Relaxed point defects in K2Li2TiO4 (P21/c)

Each is one defect in a periodic cell, named by the atoms that it adds and removes. Nearby atoms may have rearranged, and its site needn't be the most stable one. Unless it was free, the lattice is the bulk crystal's, which may come from another functional.

K in place of one O atom (K17Li16O31Ti8, charge +3), loosely relaxed in r2SCAN:
72
Lattice="5.638 -8.3264 -0.0359 5.638 8.3264 -0.0359 1.9325 0 10.8657" pbc="T T T"
Ti 8.077 -0.484 0.216
Li 4.55 -0.096 0.594
Ti 1.968 -1.785 0.82
O 9.125 1.381 0.826
Li 10.517 -0.231 0.872
O 6.479 -0.024 0.878
O 3.603 1.626 0.916
K 6.607 -5.958 1.032
K 6.242 2.524 0.958
O 1.034 -0.257 1.284
O 6.9 4.984 1.378
O 3.668 -1.518 1.484
O 8.987 -1.237 1.597
K 6.17 -2.434 1.741
K 3.72 -4.465 1.794
K 4.204 4.532 1.942
Li 2.715 0.425 2.111
Li 8.486 0.553 2.44
Li 6.8 4.586 3.281
K 5.293 0.217 3.516
O 6.027 -5.475 3.696
K 11.19 -0.041 3.676
O 5.983 2.766 3.738
Li 6.856 -3.788 3.943
O 2.63 0.773 3.975
O 8.571 -4.412 4.18
O 8.311 0.845 4.198
O 8.528 3.931 4.191
O 5.739 -2.45 4.357
K 2.955 -1.768 4.393
O 5.758 5.715 4.37
Ti 7.621 -5.972 4.51
K 8.686 -1.71 4.544
Li 4.718 -4.373 4.598
Ti 7.544 2.451 4.623
Li 4.812 3.944 4.635
Li 8.482 -4.103 6.147
Ti 5.638 -2.462 6.209
Li 8.444 4.308 6.179
Ti 5.69 5.815 6.195
O 7.467 -5.89 6.315
K 10.263 1.675 6.316
O 7.456 2.553 6.43
K 4.641 1.686 6.538
O 4.713 -4.002 6.565
O 10.608 -0.893 6.617
O 4.701 4.328 6.594
O 4.956 -0.905 6.816
O 7.269 -2.854 6.92
O 7.273 5.506 7.033
K 7.699 -0.042 7.054
K 2.187 -0.124 7.309
Li 6.461 -4.687 7.44
Li 6.428 3.683 7.531
Li 10.427 -0.64 8.433
Li 4.786 -0.494 8.672
K 9.138 -4.187 8.849
K 9.133 4.027 8.881
O 9.782 1.086 9.258
O 3.884 1.391 9.25
O 6.279 3.272 9.395
O 6.382 -5.062 9.455
K 6.586 -2.419 9.526
O 6.437 0.199 9.476
O 12.268 0.038 9.735
Li 8.176 0.304 9.743
K 6.753 5.764 9.729
O 9.588 -1.693 9.828
O 3.855 -1.702 9.872
Ti 11.406 1.642 9.886
Ti 5.528 1.726 9.951
Li 2.915 0.035 10.109

K in place of one O atom (K17Li16O31Ti8, charge -1, atomic moments summing to 1.3 μB), loosely relaxed in r2SCAN:
72
Lattice="5.638 -8.3264 -0.0359 5.638 8.3264 -0.0359 1.9325 0 10.8657" pbc="T T T"
Li 10.357 -0.114 0.712
Ti 7.578 -1.77 0.83
Li 4.699 -0.122 0.759
O 3.719 1.637 0.95
Ti 1.958 -1.608 0.981
O 9.467 1.671 0.982
K 6.69 2.487 1.036
K 6.654 -5.885 1.22
O 6.601 -0.247 1.153
O 0.953 -0.138 1.334
O 6.844 5.098 1.36
O 6.903 -3.327 1.465
O 9.197 -1.39 1.579
O 3.549 -1.284 1.807
K 4.092 -4.072 1.862
K 4.111 4.162 1.939
Li 8.398 0.481 2.001
Li 2.784 0.522 2.234
Li 6.749 4.61 3.248
Li 6.712 -3.729 3.322
K 5.397 -0.064 3.493
K 10.983 -0.028 3.477
O 5.899 2.755 3.68
O 5.943 -5.592 3.81
O 8.358 0.89 3.862
O 2.648 0.849 4.105
O 8.426 3.917 4.108
O 8.492 -4.371 4.224
K 8.455 -1.719 4.242
O 5.573 -2.617 4.319
O 5.684 5.738 4.387
K 2.906 -1.741 4.497
Ti 7.504 2.361 4.475
Ti 7.551 -5.899 4.606
Li 4.7 -4.328 4.565
Li 4.745 3.947 4.647
K 10.334 1.597 6.025
Li 8.397 4.211 6.035
Li 8.378 -4.066 6.229
Ti 5.649 -2.442 6.183
Ti 5.621 5.809 6.206
O 7.431 2.481 6.312
O 7.426 -5.844 6.415
O 4.655 -4.082 6.44
K 4.707 1.521 6.362
O 4.664 4.284 6.611
O 10.621 -0.923 6.725
O 4.663 -1.121 6.981
O 7.243 5.458 6.957
O 7.159 -2.949 7.154
K 7.983 -0.426 7.228
K 2.119 -0.023 7.33
Li 6.228 -4.697 7.524
Li 6.37 3.687 7.482
K 8.702 2.44 8.529
K 9.282 5.168 8.559
Li 10.712 -0.574 8.703
Li 4.985 -0.39 8.703
K 9.118 -4.329 8.921
O 4.213 1.367 9.117
O 5.555 -4.872 9.327
O 6.407 3.338 9.419
O 12.349 0.06 9.626
O 6.859 0.311 9.582
K 6.715 -2.532 9.824
O 9.581 -1.772 9.864
Ti 5.755 1.729 9.99
Ti 11.562 1.788 10.023
O 4.17 -1.344 10.087
Li 8.681 -0.043 10.107
Li 2.968 0.27 10.133
K 6.71 5.823 10.092

K in place of one O atom (K17Li16O31Ti8, charge -3, atomic moments summing to 1.2 μB), loosely relaxed in r2SCAN:
72
Lattice="5.638 -8.3264 -0.0359 5.638 8.3264 -0.0359 1.9325 0 10.8657" pbc="T T T"
Li 10.358 -0.142 0.732
Li 4.734 -0.042 0.719
Ti 7.527 -1.824 0.805
K 6.609 -5.723 1.027
Ti 1.938 -1.569 0.967
O 9.527 1.612 1.036
O 3.883 1.692 0.966
O 6.633 -0.195 1.142
K 6.62 2.552 1.084
O 1.017 -0.031 1.3
O 6.771 5.215 1.479
O 6.639 -3.173 1.605
O 9.149 -1.399 1.561
O 3.57 -1.261 1.703
K 4.066 -4.069 1.896
Li 8.334 0.452 1.943
K 4.087 4.2 2.027
Li 2.849 0.616 2.139
K 10.874 0.026 3.345
Li 6.671 4.685 3.31
Li 6.65 -3.769 3.412
K 5.449 -0.119 3.457
O 5.883 2.808 3.687
O 5.958 -5.633 3.781
O 8.272 0.903 3.805
O 2.988 0.994 3.969
O 8.415 3.966 4.113
O 8.394 -4.339 4.234
K 8.419 -1.717 4.22
O 5.466 5.763 4.316
O 5.447 -2.667 4.4
K 2.863 -1.63 4.443
Ti 7.485 2.409 4.434
Ti 7.595 -5.992 4.582
Li 4.696 -4.413 4.619
Li 4.674 3.98 4.645
K 10.446 1.449 6.014
Li 8.406 4.222 6.026
Ti 5.62 5.921 6.149
Li 8.417 -4.091 6.177
Ti 5.615 -2.535 6.247
O 7.37 2.471 6.244
O 7.617 -5.894 6.405
K 4.711 1.521 6.389
O 4.679 -4.238 6.544
O 4.722 4.298 6.532
O 10.42 -1.014 6.899
O 7.253 5.473 6.903
O 7.168 -3.021 7.146
O 4.717 -1.185 7.089
K 7.909 -0.559 7.355
K 2.172 -0.06 7.427
Li 6.365 3.744 7.359
Li 6.469 -4.812 7.558
K 8.612 2.234 8.349
K 9.203 5.022 8.609
K 9.181 -4.214 8.813
Li 10.65 -0.601 8.77
Li 4.978 -0.364 8.802
O 4.163 1.389 9.179
O 6.524 3.314 9.223
O 6.773 -5.097 9.474
O 6.765 0.329 9.599
O 12.303 0.048 9.689
O 9.369 -1.675 9.817
K 6.675 -2.517 9.878
O 4.009 -1.396 10.042
Ti 5.719 1.876 10
Li 2.955 0.243 10.149
Ti 11.55 1.778 10.075
K 6.64 5.749 10.084
Li 8.597 0.02 10.159

K in place of one O atom (K17Li16O31Ti8, charge +2, atomic moments summing to 0.6 μB), loosely relaxed in r2SCAN:
72
Lattice="5.638 -8.3264 -0.0359 5.638 8.3264 -0.0359 1.9325 0 10.8657" pbc="T T T"
Li 10.345 -0.166 0.766
Li 4.669 -0.111 0.815
Ti 7.573 -1.746 0.859
Ti 1.97 -1.608 0.915
O 3.723 1.632 0.917
O 9.371 1.643 0.985
K 6.608 -5.867 1.115
K 6.541 2.482 1.086
O 6.57 -0.237 1.172
O 0.93 -0.139 1.221
O 6.871 5.099 1.294
O 6.896 -3.322 1.417
O 9.178 -1.369 1.626
K 4.086 -4.044 1.842
O 3.535 -1.28 1.781
K 4.065 4.141 1.927
Li 8.337 0.465 2.137
Li 2.773 0.535 2.204
Li 6.751 4.684 3.223
Li 6.756 -3.728 3.303
K 11.079 -0.048 3.45
K 5.392 -0.029 3.568
O 5.902 2.824 3.675
O 5.956 -5.559 3.756
O 8.185 0.823 4.015
O 2.634 0.845 4.063
O 8.482 3.936 4.134
O 8.53 -4.382 4.219
K 8.583 -1.78 4.249
O 5.736 -2.593 4.445
K 2.927 -1.718 4.464
Ti 7.48 2.443 4.482
O 5.76 5.799 4.468
Ti 7.564 -5.898 4.563
Li 4.724 -4.333 4.561
Li 4.785 4.018 4.666
K 10.35 1.609 5.889
Li 8.328 4.292 6.099
Li 8.402 -4.065 6.189
Ti 5.592 -2.591 6.254
O 7.295 2.521 6.304
Ti 5.619 5.888 6.279
O 7.426 -5.864 6.378
K 4.619 1.666 6.358
O 4.586 -4.112 6.573
O 4.654 4.375 6.649
O 4.922 -0.995 6.835
O 10.52 -0.846 6.796
K 7.756 -0.372 6.925
O 7.169 -2.947 7.098
O 7.213 5.529 7.103
K 2.214 -0.055 7.291
Li 6.379 -4.757 7.51
Li 6.329 3.754 7.534
K 8.602 2.11 8.374
Li 4.975 -0.386 8.635
Li 10.716 -0.791 8.655
K 9.08 -4.26 8.948
K 9.285 4.825 8.855
O 4.163 1.413 9.144
O 6.118 -4.987 9.404
O 6.519 3.3 9.429
O 6.862 0.331 9.494
O 12.302 0.158 9.585
K 6.741 -2.427 9.804
O 9.585 -1.668 9.88
O 4.152 -1.393 9.989
Ti 5.748 1.736 9.972
Li 3.026 0.2 10.102
Ti 11.473 1.706 10.075
K 6.737 5.806 10.127
Li 8.528 -0.12 10.154

K in place of one O atom (K17Li16O31Ti8, charge -2, atomic moments summing to 1.9 μB), loosely relaxed in r2SCAN:
72
Lattice="5.638 -8.3264 -0.0359 5.638 8.3264 -0.0359 1.9325 0 10.8657" pbc="T T T"
Li 4.741 -0.088 0.727
Li 10.377 -0.145 0.704
Ti 7.56 -1.842 0.783
Ti 1.967 -1.583 0.979
O 3.888 1.632 1.01
O 9.527 1.633 0.993
K 6.673 2.496 1.01
O 6.658 -0.238 1.141
K 6.739 -5.799 1.188
O 0.994 -0.091 1.33
O 6.852 5.127 1.381
O 6.661 -3.212 1.548
O 9.178 -1.417 1.569
K 4.056 -4.106 1.836
O 3.566 -1.278 1.789
Li 8.379 0.44 1.933
K 4.133 4.171 1.97
Li 2.847 0.554 2.21
Li 6.738 4.634 3.246
Li 6.651 -3.705 3.36
K 5.431 -0.086 3.443
K 10.949 0 3.403
O 5.888 2.765 3.693
O 5.93 -5.591 3.821
O 8.339 0.902 3.812
O 2.662 0.864 4.091
O 8.423 3.936 4.093
O 8.462 -4.351 4.238
K 8.428 -1.703 4.206
O 5.521 -2.61 4.38
Ti 7.505 2.377 4.444
O 5.651 5.752 4.366
K 2.902 -1.721 4.473
Ti 7.546 -5.899 4.604
Li 4.686 -4.324 4.588
Li 4.721 3.951 4.648
K 10.325 1.559 5.965
Li 8.399 4.212 6.026
Li 8.361 -4.074 6.238
Ti 5.623 -2.461 6.235
Ti 5.62 5.811 6.187
O 7.426 2.481 6.269
O 7.422 -5.865 6.412
K 4.747 1.5 6.388
O 4.636 -4.122 6.477
O 4.666 4.286 6.601
O 10.629 -0.927 6.725
O 7.257 5.47 6.9
O 4.658 -1.135 7.033
O 7.129 -3.004 7.194
K 8.036 -0.567 7.385
K 2.131 -0.032 7.362
Li 6.399 3.682 7.452
Li 6.208 -4.726 7.551
K 8.791 2.361 8.417
K 9.23 5.118 8.617
Li 10.717 -0.574 8.725
Li 5.038 -0.344 8.766
K 9.042 -4.342 8.898
O 4.247 1.399 9.102
O 6.637 3.309 9.319
O 5.6 -4.866 9.383
O 12.359 0.011 9.644
O 6.812 0.313 9.622
O 9.434 -1.72 9.791
K 6.693 -2.514 9.894
Ti 11.558 1.754 10.02
Ti 5.769 1.866 10.023
O 4.152 -1.35 10.081
Li 8.642 -0.011 10.135
Li 2.986 0.296 10.125
K 6.641 5.753 10.101

Li in place of one O atom (K16Li17O31Ti8, charge +1), loosely relaxed in r2SCAN:
72
Lattice="5.638 -8.3264 -0.0359 5.638 8.3264 -0.0359 1.9325 0 10.8657" pbc="T T T"
Ti 1.854 -1.764 0.737
Li 4.662 -0.179 0.709
Li 10.288 -0.182 0.716
Ti 7.515 -1.738 0.797
O 3.705 1.605 0.948
O 9.302 1.59 0.909
K 6.512 -5.909 0.95
O 0.908 -0.254 1.146
K 6.503 2.384 1.118
O 6.532 -0.231 1.158
O 6.841 -3.34 1.327
O 6.825 4.985 1.304
O 3.465 -1.414 1.493
O 9.119 -1.386 1.602
K 4.061 -4.141 1.757
K 4.048 4.181 1.835
Li 2.67 0.439 2.072
Li 8.331 0.435 2.091
Li 6.764 -3.648 3.218
Li 6.769 4.651 3.233
K 5.358 0.081 3.49
K 11.053 0.072 3.472
O 5.979 -5.49 3.684
O 5.956 2.826 3.773
O 2.602 0.891 3.979
O 8.232 0.862 3.973
O 8.567 -4.312 4.169
O 8.55 3.96 4.155
K 2.943 -1.691 4.32
Li 4.78 -4.272 4.443
O 5.678 -2.553 4.418
K 8.629 -1.688 4.356
Ti 7.58 -5.824 4.488
Ti 7.567 2.453 4.538
O 5.863 5.824 4.483
Li 4.818 4.062 4.655
Li 8.375 4.33 6.087
Li 8.451 -3.991 6.157
Ti 5.707 -2.341 6.225
O 7.458 -5.747 6.316
Ti 5.739 5.904 6.292
K 4.693 1.684 6.436
K 10.326 1.784 6.358
O 7.517 2.559 6.372
O 4.748 4.4 6.642
O 10.667 -0.828 6.748
O 4.657 -0.993 6.912
O 7.219 -2.856 7.11
O 7.378 5.578 7.137
K 2.052 0.178 7.238
K 7.964 -0.054 7.282
Li 6.618 -4.657 7.628
Li 6.487 3.673 7.564
Li 3.421 -2.107 7.866
Li 10.554 -0.519 8.665
Li 4.932 -0.441 8.753
K 9.2 -4.223 8.982
O 9.749 1.279 9.126
K 9.038 3.807 9.142
O 4.097 1.329 9.207
O 6.375 3.283 9.432
O 6.416 -5.096 9.455
O 12.308 0.137 9.585
O 6.667 0.172 9.593
O 3.791 -1.73 9.732
K 6.706 -2.496 9.804
O 9.552 -1.668 9.84
K 6.633 5.834 9.925
Li 2.889 0.116 10.032
Li 8.568 0.098 10.044
Ti 11.341 1.644 9.958
Ti 5.705 1.688 9.995

Li in place of one O atom (K16Li17O31Ti8, charge +3), loosely relaxed in r2SCAN:
72
Lattice="5.638 -8.3264 -0.0359 5.638 8.3264 -0.0359 1.9325 0 10.8657" pbc="T T T"
Ti 8.006 -0.576 0.354
Li 4.49 -0.105 0.559
Ti 1.895 -1.694 0.797
Li 10.489 -0.198 0.804
O 6.356 -0.123 0.784
O 8.946 1.329 0.777
O 3.57 1.679 0.831
K 6.584 -5.845 0.888
K 6.243 2.483 1.033
O 0.979 -0.143 1.244
O 6.819 5.034 1.264
O 3.539 -1.425 1.531
K 3.728 -4.284 1.57
O 9.026 -1.194 1.713
K 4.129 4.54 1.706
Li 2.723 0.471 2.047
Li 8.661 0.609 2.472
Li 6.785 4.654 3.166
K 5.452 -0.028 3.341
Li 6.883 -3.66 3.539
K 11.259 0.015 3.675
O 5.922 2.731 3.689
O 6.062 -5.42 3.808
O 2.719 0.826 3.911
O 8.606 -4.318 4.017
O 8.466 3.975 4.024
O 8.309 0.875 4.187
Li 4.614 -4.112 4.294
O 5.812 5.774 4.327
Ti 7.767 -5.901 4.388
O 5.801 -2.519 4.435
K 2.961 -1.7 4.369
K 8.697 -1.681 4.415
Ti 7.508 2.485 4.525
Li 4.835 4.016 4.53
Li 5.972 -4.995 5.664
Li 8.493 -3.986 6.101
Li 8.408 4.313 6.099
Ti 5.715 5.847 6.149
O 7.513 -5.761 6.222
Ti 5.621 -2.485 6.264
O 7.417 2.591 6.332
K 9.978 1.593 6.378
K 4.698 1.694 6.402
O 4.656 -4.054 6.472
O 4.703 4.362 6.506
O 10.628 -0.877 6.604
O 4.914 -0.92 6.781
K 7.613 -0.09 7.015
O 7.299 5.535 6.984
O 7.218 -2.903 7.068
K 2.212 -0.056 7.265
Li 6.461 3.711 7.489
Li 6.767 -4.684 7.799
Li 10.496 -0.586 8.447
Li 4.844 -0.515 8.64
K 9.329 -4.067 8.843
K 9.2 4.138 8.89
O 9.774 1.209 9.053
O 3.911 1.495 9.151
O 6.464 0.246 9.4
O 6.331 3.329 9.356
O 6.415 -5.02 9.643
K 6.834 5.849 9.649
O 12.316 0.153 9.664
Li 8.195 0.539 9.722
O 9.814 -1.7 9.841
O 3.875 -1.597 9.849
K 6.908 -2.315 9.87
Ti 11.336 1.658 9.873
Ti 5.553 1.775 9.871
Li 2.949 0.152 10.052

Li in place of one O atom (K16Li17O31Ti8, charge -1, atomic moments summing to 1.3 μB), relaxed in r2SCAN:
72
Lattice="5.638 -8.3264 -0.0359 5.638 8.3264 -0.0359 1.9325 0 10.8657" pbc="T T T"
Ti 7.619 -1.824 0.716
Li 4.643 -0.157 0.723
Li 10.311 -0.172 0.705
O 9.306 1.566 0.846
Ti 1.929 -1.75 0.895
K 6.554 -5.845 1.008
O 3.755 1.61 0.994
K 6.53 2.36 0.959
O 0.956 -0.226 1.233
O 6.45 -0.374 1.291
O 6.882 4.984 1.391
O 9.173 -1.386 1.597
O 3.556 -1.401 1.716
K 3.855 -4.38 1.867
K 4.211 4.224 1.948
Li 8.314 0.391 2.05
Li 2.68 0.481 2.131
Li 5.371 -1.881 2.321
Li 6.781 4.63 3.317
Li 6.772 -3.689 3.368
K 11.015 0.072 3.501
K 5.208 0.395 3.575
O 5.955 -5.474 3.778
O 8.459 1.031 3.843
O 5.979 2.865 3.758
O 2.556 0.888 3.999
O 8.518 -4.32 4.205
O 5.536 -2.431 4.206
O 8.471 4.036 4.2
K 8.503 -1.592 4.344
O 5.755 5.827 4.441
K 2.869 -1.668 4.497
Ti 7.555 -5.845 4.568
Li 4.727 -4.226 4.577
Ti 7.593 2.445 4.567
Li 4.785 4.038 4.657
Ti 5.665 -2.284 6.128
Li 8.497 4.331 6.137
Li 8.454 -3.971 6.16
Ti 5.674 5.872 6.26
O 7.502 -5.795 6.384
K 10.326 1.742 6.379
O 7.629 2.555 6.404
O 4.764 -3.92 6.485
K 4.748 1.684 6.566
O 4.714 4.347 6.622
O 10.653 -0.849 6.767
O 4.766 -0.917 6.904
O 7.246 -2.76 6.973
O 7.281 5.517 7.048
K 7.918 -0.056 7.326
K 2.189 -0.047 7.301
Li 6.414 -4.55 7.416
Li 6.55 3.675 7.515
Li 10.504 -0.555 8.653
Li 4.879 -0.505 8.761
K 9.203 4.084 8.836
K 9.076 -4.294 8.874
O 9.709 1.261 9.163
O 6.292 -5.087 9.312
O 4.087 1.334 9.266
O 6.49 3.204 9.376
O 12.328 0.117 9.577
K 6.667 -2.497 9.683
O 6.637 0.163 9.652
O 9.431 -1.678 9.752
K 6.683 5.778 9.848
Ti 11.331 1.633 9.894
O 3.937 -1.694 9.953
Ti 5.709 1.703 10.026
Li 8.531 0.036 10.064
Li 2.934 0.083 10.118

Li in place of one O atom (K16Li17O31Ti8, charge -3, atomic moments summing to 2.6 μB), relaxed in r2SCAN:
72
Lattice="5.638 -8.3264 -0.0359 5.638 8.3264 -0.0359 1.9325 0 10.8657" pbc="T T T"
Ti 7.594 -1.81 0.737
Li 4.642 -0.186 0.723
Li 10.382 -0.189 0.689
Ti 1.976 -1.876 0.838
O 9.444 1.564 0.867
K 6.598 -5.847 1.049
O 3.831 1.629 0.961
K 6.556 2.419 0.955
O 6.486 -0.307 1.249
O 1.052 -0.19 1.16
O 6.768 4.987 1.467
O 9.168 -1.37 1.578
O 3.563 -1.351 1.801
K 3.887 -4.428 1.974
Li 2.704 0.437 2.046
Li 8.369 0.422 2.004
K 4.176 4.224 2.02
Li 5.298 -1.93 2.359
Li 6.791 -3.698 3.418
K 11.038 0.104 3.376
Li 6.732 4.67 3.369
K 5.252 0.419 3.498
O 5.957 -5.433 3.736
O 8.462 1.099 3.782
O 5.971 2.888 3.807
O 2.724 0.996 3.862
O 8.457 -4.26 4.24
O 5.511 -2.422 4.224
O 8.434 4.095 4.248
K 8.536 -1.547 4.357
O 5.62 5.838 4.431
K 2.805 -1.562 4.466
Ti 7.544 -5.915 4.594
Li 4.722 -4.238 4.591
Ti 7.591 2.466 4.592
Li 4.74 4.065 4.686
Li 8.501 -3.97 6.136
Ti 5.66 -2.301 6.119
Li 8.5 4.37 6.152
Ti 5.648 5.93 6.263
O 7.726 -5.743 6.44
K 10.382 1.679 6.443
O 7.69 2.57 6.431
O 4.793 -3.936 6.492
K 4.746 1.675 6.539
O 4.78 4.329 6.622
O 7.255 -2.741 6.927
O 4.782 -0.943 6.924
O 10.434 -0.948 6.893
O 7.267 5.549 7.055
Li 6.49 -4.589 7.341
K 2.224 -0.019 7.383
K 7.886 -0.047 7.357
Li 6.537 3.715 7.468
Li 10.462 -0.578 8.743
K 9.071 -4.321 8.828
Li 4.818 -0.541 8.787
K 9.201 4.081 8.811
O 6.369 -5.198 9.169
O 9.68 1.261 9.243
O 4.083 1.33 9.272
O 6.51 3.162 9.315
K 6.595 -2.572 9.629
O 6.596 0.103 9.647
O 12.256 0.069 9.579
O 3.736 -1.697 9.848
O 9.348 -1.709 9.78
Ti 11.339 1.63 9.906
K 6.686 5.745 9.855
Ti 5.719 1.682 10.004
Li 2.916 0.049 10.128
Li 8.488 0.023 10.093

Li in place of one O atom (K16Li17O31Ti8, charge +2, atomic moments summing to 0.5 μB), loosely relaxed in r2SCAN:
72
Lattice="5.638 -8.3264 -0.0359 5.638 8.3264 -0.0359 1.9325 0 10.8657" pbc="T T T"
Ti 1.857 -1.76 0.743
Li 4.66 -0.172 0.71
Li 10.282 -0.17 0.716
Ti 7.518 -1.725 0.801
K 6.503 -5.903 0.93
O 3.697 1.602 0.941
O 9.274 1.586 0.904
O 0.908 -0.251 1.14
K 6.489 2.386 1.107
O 6.529 -0.226 1.16
O 6.832 -3.33 1.315
O 6.831 4.989 1.309
O 3.466 -1.409 1.5
O 9.122 -1.383 1.609
K 4.017 -4.156 1.683
K 4.045 4.17 1.827
Li 8.321 0.431 2.098
Li 2.661 0.452 2.064
Li 6.798 -3.655 3.188
Li 6.77 4.641 3.226
K 5.34 0.094 3.467
K 11.066 0.072 3.462
O 5.997 -5.493 3.648
O 5.966 2.813 3.771
O 8.224 0.836 3.999
O 2.619 0.893 3.991
O 8.576 -4.312 4.173
O 8.565 3.954 4.178
Li 4.771 -4.299 4.293
K 2.924 -1.687 4.26
K 8.687 -1.697 4.329
Ti 7.587 -5.825 4.473
O 5.678 -2.591 4.458
Ti 7.568 2.433 4.537
O 5.889 5.81 4.502
Li 4.834 4.054 4.66
Li 8.211 4.332 6.031
Li 8.474 -3.997 6.146
Ti 5.708 -2.398 6.242
O 7.428 -5.726 6.304
Ti 5.744 5.909 6.304
K 4.69 1.678 6.44
K 10.325 1.786 6.352
O 7.501 2.569 6.372
O 10.671 -0.822 6.741
O 4.752 4.406 6.656
O 4.673 -1.066 6.927
O 7.198 -2.886 7.127
O 7.399 5.584 7.149
K 2.034 0.208 7.218
K 7.977 -0.05 7.289
Li 6.462 3.665 7.592
Li 6.77 -4.72 7.713
Li 3.334 -2.012 7.933
Li 10.56 -0.515 8.664
Li 4.953 -0.446 8.779
K 9.268 -4.194 9.036
O 9.743 1.288 9.104
K 9.016 3.817 9.147
O 4.104 1.324 9.183
O 6.375 -5.07 9.473
O 6.371 3.294 9.45
O 6.67 0.174 9.588
O 12.309 0.156 9.574
O 3.802 -1.731 9.733
O 9.56 -1.651 9.843
K 6.75 -2.484 9.867
Li 2.891 0.133 10.034
Li 8.573 0.108 10.048
Ti 11.322 1.647 9.958
Ti 5.704 1.687 9.991
K 6.634 5.847 9.973

Li in place of one O atom (K16Li17O31Ti8, charge -2, atomic moments summing to 2 μB), loosely relaxed in r2SCAN:
72
Lattice="5.638 -8.3264 -0.0359 5.638 8.3264 -0.0359 1.9325 0 10.8657" pbc="T T T"
Ti 7.615 -1.806 0.722
Li 4.614 -0.18 0.74
Li 10.372 -0.17 0.688
O 9.382 1.571 0.846
Ti 1.982 -1.858 0.851
K 6.552 2.384 0.942
K 6.549 -5.853 0.986
O 3.783 1.631 0.996
O 1.027 -0.172 1.175
O 6.461 -0.348 1.277
O 6.826 4.947 1.44
O 9.177 -1.365 1.583
K 3.869 -4.409 1.941
O 3.546 -1.321 1.861
K 4.223 4.236 1.945
Li 8.354 0.415 2.023
Li 2.657 0.435 2.097
Li 5.33 -1.876 2.326
Li 6.778 4.634 3.338
Li 6.777 -3.672 3.358
K 11.065 0.062 3.415
K 5.162 0.429 3.512
O 5.951 -5.452 3.788
O 8.502 1.068 3.818
O 5.978 2.865 3.793
O 2.547 0.911 3.991
O 8.527 -4.299 4.2
O 5.54 -2.431 4.221
O 8.452 4.045 4.249
K 8.511 -1.557 4.33
K 2.848 -1.647 4.482
O 5.73 5.833 4.46
Ti 7.56 -5.828 4.557
Li 4.718 -4.219 4.592
Ti 7.592 2.43 4.591
Li 4.785 4.044 4.665
Li 8.473 -3.971 6.146
Ti 5.663 -2.29 6.116
Li 8.5 4.326 6.157
Ti 5.664 5.873 6.276
O 7.53 -5.793 6.371
K 10.348 1.737 6.41
O 7.661 2.545 6.432
O 4.775 -3.912 6.496
K 4.752 1.67 6.564
O 4.717 4.334 6.633
O 10.638 -0.855 6.797
O 7.262 -2.75 6.92
O 4.775 -0.93 6.907
O 7.275 5.514 7.045
K 2.205 -0.067 7.348
Li 6.438 -4.556 7.372
K 7.921 -0.059 7.36
Li 6.562 3.665 7.524
Li 10.5 -0.555 8.693
Li 4.821 -0.523 8.785
K 9.069 -4.297 8.885
K 9.219 4.114 8.857
O 6.36 -5.16 9.2
O 9.695 1.259 9.185
O 4.084 1.35 9.261
O 6.502 3.186 9.37
K 6.597 -2.533 9.635
O 12.283 0.097 9.563
O 6.604 0.134 9.66
O 3.747 -1.676 9.849
O 9.391 -1.686 9.753
Ti 11.336 1.633 9.886
K 6.715 5.775 9.878
Ti 5.706 1.695 10.032
Li 8.502 0.032 10.08
Li 2.924 0.06 10.131

Li in place of one O atom (K16Li17O31Ti8, charge -4, atomic moments summing to 1.8 μB), loosely relaxed in r2SCAN:
72
Lattice="5.638 -8.3264 -0.0359 5.638 8.3264 -0.0359 1.9325 0 10.8657" pbc="T T T"
Ti 7.603 -1.878 0.72
Li 4.645 -0.181 0.724
Li 10.388 -0.196 0.674
Ti 1.971 -1.865 0.84
O 9.458 1.555 0.863
K 6.565 2.405 0.944
O 3.961 1.597 1.035
K 6.617 -5.829 1.058
O 1.06 -0.176 1.154
O 6.488 -0.351 1.298
O 6.763 5.003 1.482
O 9.185 -1.374 1.562
O 3.547 -1.36 1.809
K 3.875 -4.427 1.967
Li 8.339 0.378 1.963
Li 2.731 0.458 2.029
K 4.158 4.173 2.008
Li 5.342 -1.885 2.314
Li 6.778 -3.698 3.406
K 11.017 0.121 3.35
Li 6.721 4.683 3.372
K 5.234 0.456 3.469
O 8.45 1.113 3.739
O 5.94 -5.431 3.767
O 5.969 2.907 3.829
O 2.707 1.01 3.858
O 8.451 -4.262 4.249
O 5.516 -2.396 4.231
O 8.428 4.112 4.245
K 8.515 -1.539 4.323
K 2.801 -1.548 4.449
O 5.603 5.856 4.431
Ti 7.535 -5.908 4.602
Li 4.713 -4.221 4.586
Ti 7.596 2.465 4.585
Li 4.733 4.077 4.684
Li 8.507 -3.967 6.14
Ti 5.659 -2.297 6.117
Li 8.504 4.378 6.145
Ti 5.644 5.943 6.263
O 7.723 -5.739 6.443
O 7.733 2.575 6.421
O 4.79 -3.928 6.487
K 10.39 1.676 6.491
K 4.762 1.672 6.551
O 4.787 4.332 6.618
O 7.258 -2.738 6.909
O 4.786 -0.95 6.931
O 10.414 -0.951 6.907
O 7.273 5.561 7.039
Li 6.482 -4.577 7.325
K 2.257 -0.026 7.408
K 7.849 -0.018 7.428
Li 6.565 3.713 7.465
K 9.024 -4.375 8.81
Li 10.441 -0.602 8.764
Li 4.854 -0.499 8.823
K 9.211 4.089 8.819
O 6.321 -5.217 9.123
O 4.099 1.307 9.185
O 9.668 1.224 9.27
O 6.645 3.146 9.282
K 6.589 -2.572 9.628
O 12.249 0.056 9.575
O 6.54 0.071 9.701
O 9.321 -1.738 9.765
O 3.726 -1.7 9.851
Ti 11.327 1.615 9.904
K 6.669 5.714 9.868
Ti 5.699 1.792 10.046
Li 8.444 -0.019 10.138
Li 2.939 0.071 10.116
